Relaxed structures: MgTl2SnTe4

In MgTl2SnTe4, one Sn atom in 4 was replaced by Al or Ga. All runs used one cell of 32 atoms, in which the atoms and the lattice relaxed.

MgTl2SnTe4 (I-42m), relaxed in r2SCAN:
{"group": "I-42m", "cell": {"a": 8.659, "c": 7.207}, "sites": [["Mg", "2a", 0, 0, 0], ["Sn", "2b", 0, 0, 0.5], ["Te", "8i", 0.176, 0.176, 0.7437], ["Tl", "4c", 0, 0.5, 0]]}

MgTl2SnTe4 (I-42m), relaxed in HSE06:
{"group": "I-42m", "cell": {"a": 8.619, "c": 7.19}, "sites": [["Mg", "2a", 0, 0, 0], ["Sn", "2b", 0, 0, 0.5], ["Te", "8i", 0.1764, 0.1764, 0.743], ["Tl", "4c", 0, 0.5, 0]]}

Al substituting for Sn in MgTl2SnTe4 (I-42m), 1 in 4, relaxed in r2SCAN:
{"group": "I-4m2", "cell": {"a": 12.118, "c": 14.388}, "sites": [["Al", "2b", 0, 0, 0.5], ["Mg", "4e", 0, 0, 0.2557], ["Mg", "4f", 0, 0.5, 0.001], ["Sn", "2a", 0, 0, 0], ["Sn", "2c", 0, 0.5, 0.25], ["Sn", "2d", 0, 0.5, 0.75], ["Te", "8i", 0, 0.173, 0.6131], ["Te", "8i", 0, 0.1762, 0.1242], ["Te", "8i", 0, 0.3215, 0.3713], ["Te", "8i", 0, 0.3227, 0.873], ["Tl", "8g", 0.243, 0.243, 0.5], ["Tl", "8h", 0.2455, 0.2545, 0.75]]}

Al substituting for Sn in MgTl2SnTe4 (I-42m), 1 in 4, relaxed in PBEsol:
{"group": "I-4m2", "cell": {"a": 11.73, "c": 14.164}, "sites": [["Al", "2b", 0, 0, 0.5], ["Mg", "4e", 0, 0, 0.2561], ["Mg", "4f", 0, 0.5, 0.0012], ["Sn", "2a", 0, 0, 0], ["Sn", "2c", 0, 0.5, 0.25], ["Sn", "2d", 0, 0.5, 0.75], ["Te", "8i", 0, 0.1807, 0.613], ["Te", "8i", 0, 0.1842, 0.1251], ["Te", "8i", 0, 0.3131, 0.3718], ["Te", "8i", 0, 0.3147, 0.874], ["Tl", "8g", 0.246, 0.246, 0.5], ["Tl", "8h", 0.246, 0.254, 0.75]]}

Al substituting for Sn in MgTl2SnTe4 (I-42m), 1 in 4, relaxed in HSE06:
{"group": "I-4m2", "cell": {"a": 12.03, "c": 14.355}, "sites": [["Al", "2b", 0, 0, 0.5], ["Mg", "4e", 0, 0, 0.2557], ["Mg", "4f", 0, 0.5, 0.0011], ["Sn", "2a", 0, 0, 0], ["Sn", "2c", 0, 0.5, 0.25], ["Sn", "2d", 0, 0.5, 0.75], ["Te", "8i", 0, 0.174, 0.6129], ["Te", "8i", 0, 0.1771, 0.1238], ["Te", "8i", 0, 0.3206, 0.3711], ["Te", "8i", 0, 0.3219, 0.8729], ["Tl", "8g", 0.2434, 0.2434, 0.5], ["Tl", "8h", 0.2457, 0.2543, 0.75]]}

Ga substituting for Sn in MgTl2SnTe4 (I-42m), 1 in 4, relaxed in r2SCAN:
{"group": "I-4m2", "cell": {"a": 12.107, "c": 14.396}, "sites": [["Ga", "2b", 0, 0, 0.5], ["Mg", "4e", 0, 0, 0.255], ["Mg", "4f", 0, 0.5, 0.0007], ["Sn", "2a", 0, 0, 0], ["Sn", "2c", 0, 0.5, 0.25], ["Sn", "2d", 0, 0.5, 0.75], ["Te", "8i", 0, 0.1732, 0.6139], ["Te", "8i", 0, 0.1766, 0.1237], ["Te", "8i", 0, 0.3215, 0.3716], ["Te", "8i", 0, 0.3224, 0.8726], ["Tl", "8g", 0.2431, 0.2431, 0.5], ["Tl", "8h", 0.2456, 0.2544, 0.75]]}

Ga substituting for Sn in MgTl2SnTe4 (I-42m), 1 in 4, relaxed in PBEsol:
{"group": "I-4m2", "cell": {"a": 11.721, "c": 14.166}, "sites": [["Ga", "2b", 0, 0, 0.5], ["Mg", "4e", 0, 0, 0.2555], ["Mg", "4f", 0, 0.5, 0.0009], ["Sn", "2a", 0, 0, 0], ["Sn", "2c", 0, 0.5, 0.25], ["Sn", "2d", 0, 0.5, 0.75], ["Te", "8i", 0, 0.1809, 0.6139], ["Te", "8i", 0, 0.1846, 0.1246], ["Te", "8i", 0, 0.3132, 0.3721], ["Te", "8i", 0, 0.3143, 0.8737], ["Tl", "8g", 0.2458, 0.2458, 0.5], ["Tl", "8h", 0.2461, 0.2539, 0.75]]}

Ga substituting for Sn in MgTl2SnTe4 (I-42m), 1 in 4, relaxed in HSE06:
{"group": "I-4m2", "cell": {"a": 12.021, "c": 14.363}, "sites": [["Ga", "2b", 0, 0, 0.5], ["Mg", "4e", 0, 0, 0.2549], ["Mg", "4f", 0, 0.5, 0.0009], ["Sn", "2a", 0, 0, 0], ["Sn", "2c", 0, 0.5, 0.25], ["Sn", "2d", 0, 0.5, 0.75], ["Te", "8i", 0, 0.1744, 0.614], ["Te", "8i", 0, 0.1774, 0.1233], ["Te", "8i", 0, 0.3207, 0.3712], ["Te", "8i", 0, 0.3217, 0.8725], ["Tl", "8g", 0.2436, 0.2436, 0.5], ["Tl", "8h", 0.2456, 0.2544, 0.75]]}
